Relaxed structures: Immm CsO(010) on Pnnm Bi2O2S(110)

3 cells of CsO(010) on 2 of Bi2O2S(110), with [001] along [001]; the film is strained by +2.5% and −2.4% in the plane and +0.5% along its normal. The learned potential PET-MAD placed the film on the substrate, for up to three pairs of terminations. DFT then relaxed up to 6 Å on each side of the interface, with the rest of the substrate held and the rest of the film rigid, and the same atoms of each slab alone.

The interface (48 Bi, 36 Cs, 84 O and 24 S atoms), relaxed in r2SCAN+rVV10:
192
Lattice="7.6712 0 0 0 12.5341 0 0 0 53.76" pbc="T T F"
Bi 3.686 1.405 6.741
Bi 7.522 1.405 6.741
O 1.915 2.753 6.819
O 5.75 2.753 6.819
Bi 1.888 7.724 7.03
Bi 5.724 7.724 7.03
O 3.83 8.953 7.222
O 7.666 8.953 7.222
S 1.978 12.228 7.958
S 5.813 12.228 7.958
S 0.011 5.869 8.08
S 3.847 5.869 8.08
O 3.829 2.366 8.666
O 7.665 2.366 8.666
Bi 1.893 3.642 8.779
Bi 5.729 3.642 8.779
O 1.914 8.573 9.014
O 5.75 8.573 9.014
Bi 3.821 9.74 9.292
Bi 7.657 9.74 9.292
Bi 3.815 0.638 10.228
Bi 7.65 0.638 10.228
O 1.919 1.939 10.557
O 5.755 1.939 10.557
Bi 1.913 6.81 10.682
Bi 5.748 6.81 10.682
O 3.833 8.129 10.9
O 7.669 8.129 10.9
S 0 4.781 11.654
S 3.836 4.781 11.654
S 1.918 11.048 11.654
S 5.753 11.048 11.654
O 0 1.408 12.359
O 3.836 1.408 12.359
Bi 1.918 2.656 12.668
Bi 5.753 2.656 12.668
O 1.918 7.537 12.784
O 5.753 7.537 12.784
Bi 0 8.729 13.266
Bi 3.836 8.729 13.266
Bi 0 12.172 13.723
Bi 3.836 12.172 13.723
O 1.918 0.83 14.206
O 5.753 0.83 14.206
Bi 1.918 5.71 14.321
Bi 5.753 5.71 14.321
O 0 6.959 14.631
O 3.836 6.959 14.631
S 0 3.586 15.335
S 3.836 3.586 15.335
S 1.918 9.853 15.335
S 5.753 9.853 15.335
O 0 0.213 16.04
O 3.836 0.213 16.04
Bi 1.918 1.461 16.349
Bi 5.753 1.461 16.349
O 1.918 6.342 16.465
O 5.753 6.342 16.465
Bi 0 7.534 16.948
Bi 3.836 7.534 16.948
Bi 0 10.976 17.404
Bi 3.836 10.976 17.404
O 1.918 12.168 17.887
O 5.753 12.168 17.887
Bi 1.918 4.515 18.002
Bi 5.753 4.515 18.002
O 0 5.763 18.312
O 3.836 5.763 18.312
S 0 2.39 19.017
S 3.836 2.39 19.017
S 1.918 8.658 19.017
S 5.753 8.658 19.017
O 0 11.552 19.721
O 3.836 11.552 19.721
Bi 1.918 0.266 20.031
Bi 5.753 0.266 20.031
O 1.918 5.146 20.146
O 5.753 5.146 20.146
Bi 0 6.338 20.629
Bi 3.836 6.338 20.629
Bi 0 9.781 21.085
Bi 3.836 9.781 21.085
O 1.918 10.973 21.568
O 5.753 10.973 21.568
Bi 1.918 3.32 21.684
Bi 5.753 3.32 21.684
O 0 4.568 21.993
O 3.836 4.568 21.993
S 0.004 1.169 22.615
S 3.836 1.186 22.631
S 1.924 7.378 22.718
S 5.776 7.365 22.72
O 0.011 10.389 23.456
O 3.85 10.386 23.457
Bi 5.773 11.719 23.637
Bi 1.928 11.668 23.672
O 1.903 3.998 23.812
O 5.743 4.054 23.777
Bi 7.602 5.335 24.091
Bi 3.846 5.248 24.166
Bi 3.845 8.748 25.027
Bi 0.037 8.76 25.048
O 1.945 9.891 25.315
O 5.783 9.91 25.328
Bi 1.879 2.4 25.531
Bi 5.655 2.224 25.671
O 3.775 3.553 25.724
O 7.64 3.615 25.659
S 3.928 0.101 26.409
S 7.598 0.081 26.363
S 5.767 6.324 26.45
S 1.892 6.332 26.462
O 3.855 9.451 27.142
O 0.06 9.463 27.182
Bi 5.838 10.823 27.247
Bi 2.026 10.61 27.439
O 5.875 3 27.638
O 1.799 3.18 27.559
Bi 7.364 4.556 27.551
Bi 3.328 4.664 27.801
O 2.13 5.343 29.631
Cs 0.256 7.585 29.598
O 2.319 9.455 29.57
O 2.539 0.622 30.008
Cs 4.17 7.416 29.981
Cs 4.746 2.331 30.276
Cs 0.908 2.784 30.409
Cs 0.353 11.551 30.467
O 3.072 4.761 30.623
Cs 4.265 11.181 30.615
O 2.056 9.344 31.025
O 2.497 0.659 31.495
O 6.195 7.174 32.666
O 6.349 2.926 32.787
O 6.234 11.293 32.895
Cs 4.4 5.003 33.348
Cs 0.486 5.137 33.363
Cs 0.477 9.18 33.485
Cs 4.35 9.173 33.62
Cs 0.515 0.841 33.693
Cs 4.434 0.902 33.71
O 6.234 7.114 34.166
O 6.379 3.035 34.278
O 6.263 11.25 34.384
O 2.435 0.865 36.001
O 2.435 5.043 36.001
O 2.435 9.221 36.001
Cs 0.536 2.929 36.757
Cs 4.328 2.97 36.755
Cs 0.536 7.107 36.757
Cs 4.328 7.148 36.755
Cs 0.536 11.285 36.757
Cs 4.328 11.326 36.755
O 2.433 0.864 37.51
O 2.433 5.042 37.51
O 2.433 9.22 37.51
O 6.271 2.954 39.208
O 6.271 7.132 39.208
O 6.271 11.31 39.208
Cs 4.372 0.84 39.964
Cs 0.493 0.881 39.962
Cs 4.372 5.018 39.964
Cs 0.493 5.059 39.962
Cs 0.493 9.237 39.962
Cs 4.372 9.196 39.964
O 6.269 2.953 40.717
O 6.269 7.131 40.717
O 6.269 11.309 40.717
O 2.435 0.865 42.415
O 2.435 5.043 42.415
O 2.435 9.221 42.415
Cs 0.541 2.951 43.145
Cs 0.541 7.129 43.145
Cs 0.541 11.308 43.145
Cs 4.318 2.95 43.155
Cs 4.318 7.128 43.155
Cs 4.318 11.306 43.155
O 2.429 0.864 43.927
O 2.429 5.042 43.927
O 2.429 9.22 43.927
O 6.271 2.956 45.449
O 6.271 7.134 45.449
O 6.271 11.312 45.449
Cs 0.436 0.858 46.414
Cs 4.453 0.863 46.439
Cs 0.436 5.036 46.414
Cs 4.453 5.041 46.439
Cs 0.436 9.214 46.414
Cs 4.453 9.219 46.439
O 6.281 2.952 46.954
O 6.281 7.13 46.954
O 6.281 11.308 46.954

The strained slab of Immm CsO(010) alone (36 Cs and 36 O atoms), relaxed in r2SCAN+rVV10:
72
Lattice="7.6712 0 0 0 12.5341 0 0 0 30.24" pbc="T T F"
O 2.419 0.873 6.503
O 2.424 5.052 6.5
O 2.423 9.23 6.503
Cs 0.596 2.966 7.072
Cs 4.243 2.959 7.084
Cs 0.596 7.142 7.08
Cs 4.245 7.14 7.076
Cs 0.595 11.318 7.078
Cs 4.244 11.319 7.086
O 2.414 0.874 7.998
O 2.42 5.052 7.995
O 2.421 9.229 7.997
O 6.261 2.964 9.523
O 6.272 7.142 9.522
O 6.261 11.32 9.523
Cs 0.483 0.874 10.339
Cs 4.367 0.877 10.339
Cs 0.49 5.046 10.34
Cs 4.373 5.06 10.335
Cs 0.492 9.232 10.341
Cs 4.374 9.23 10.336
O 6.261 2.965 11.023
O 6.271 7.142 11.022
O 6.261 11.32 11.023
O 2.436 0.887 12.781
O 2.436 5.065 12.781
O 2.436 9.243 12.781
Cs 0.537 2.951 13.538
Cs 4.33 2.992 13.536
Cs 0.537 7.129 13.538
Cs 4.33 7.17 13.536
Cs 0.537 11.307 13.538
Cs 4.33 11.348 13.536
O 2.435 0.886 14.29
O 2.435 5.064 14.29
O 2.435 9.242 14.29
O 6.272 2.976 15.988
O 6.272 7.154 15.988
O 6.272 11.332 15.988
Cs 0.494 0.903 16.743
Cs 4.373 0.862 16.745
Cs 4.373 5.04 16.745
Cs 0.494 5.081 16.743
Cs 4.373 9.218 16.745
Cs 0.494 9.259 16.743
O 6.271 2.975 17.498
O 6.271 7.153 17.498
O 6.271 11.331 17.498
O 2.436 0.887 19.195
O 2.436 5.065 19.195
O 2.436 9.243 19.195
Cs 0.542 2.974 19.926
Cs 4.32 2.972 19.936
Cs 0.542 7.152 19.926
Cs 4.32 7.15 19.936
Cs 0.542 11.33 19.926
Cs 4.32 11.328 19.936
O 2.431 0.886 20.707
O 2.431 5.064 20.707
O 2.431 9.242 20.707
O 6.273 2.978 22.229
O 6.273 7.156 22.229
O 6.273 11.334 22.229
Cs 0.437 0.88 23.195
Cs 4.454 0.885 23.22
Cs 0.437 5.058 23.195
Cs 4.454 5.064 23.22
Cs 0.437 9.236 23.195
Cs 4.454 9.242 23.22
O 6.282 2.974 23.734
O 6.282 7.152 23.734
O 6.282 11.33 23.734
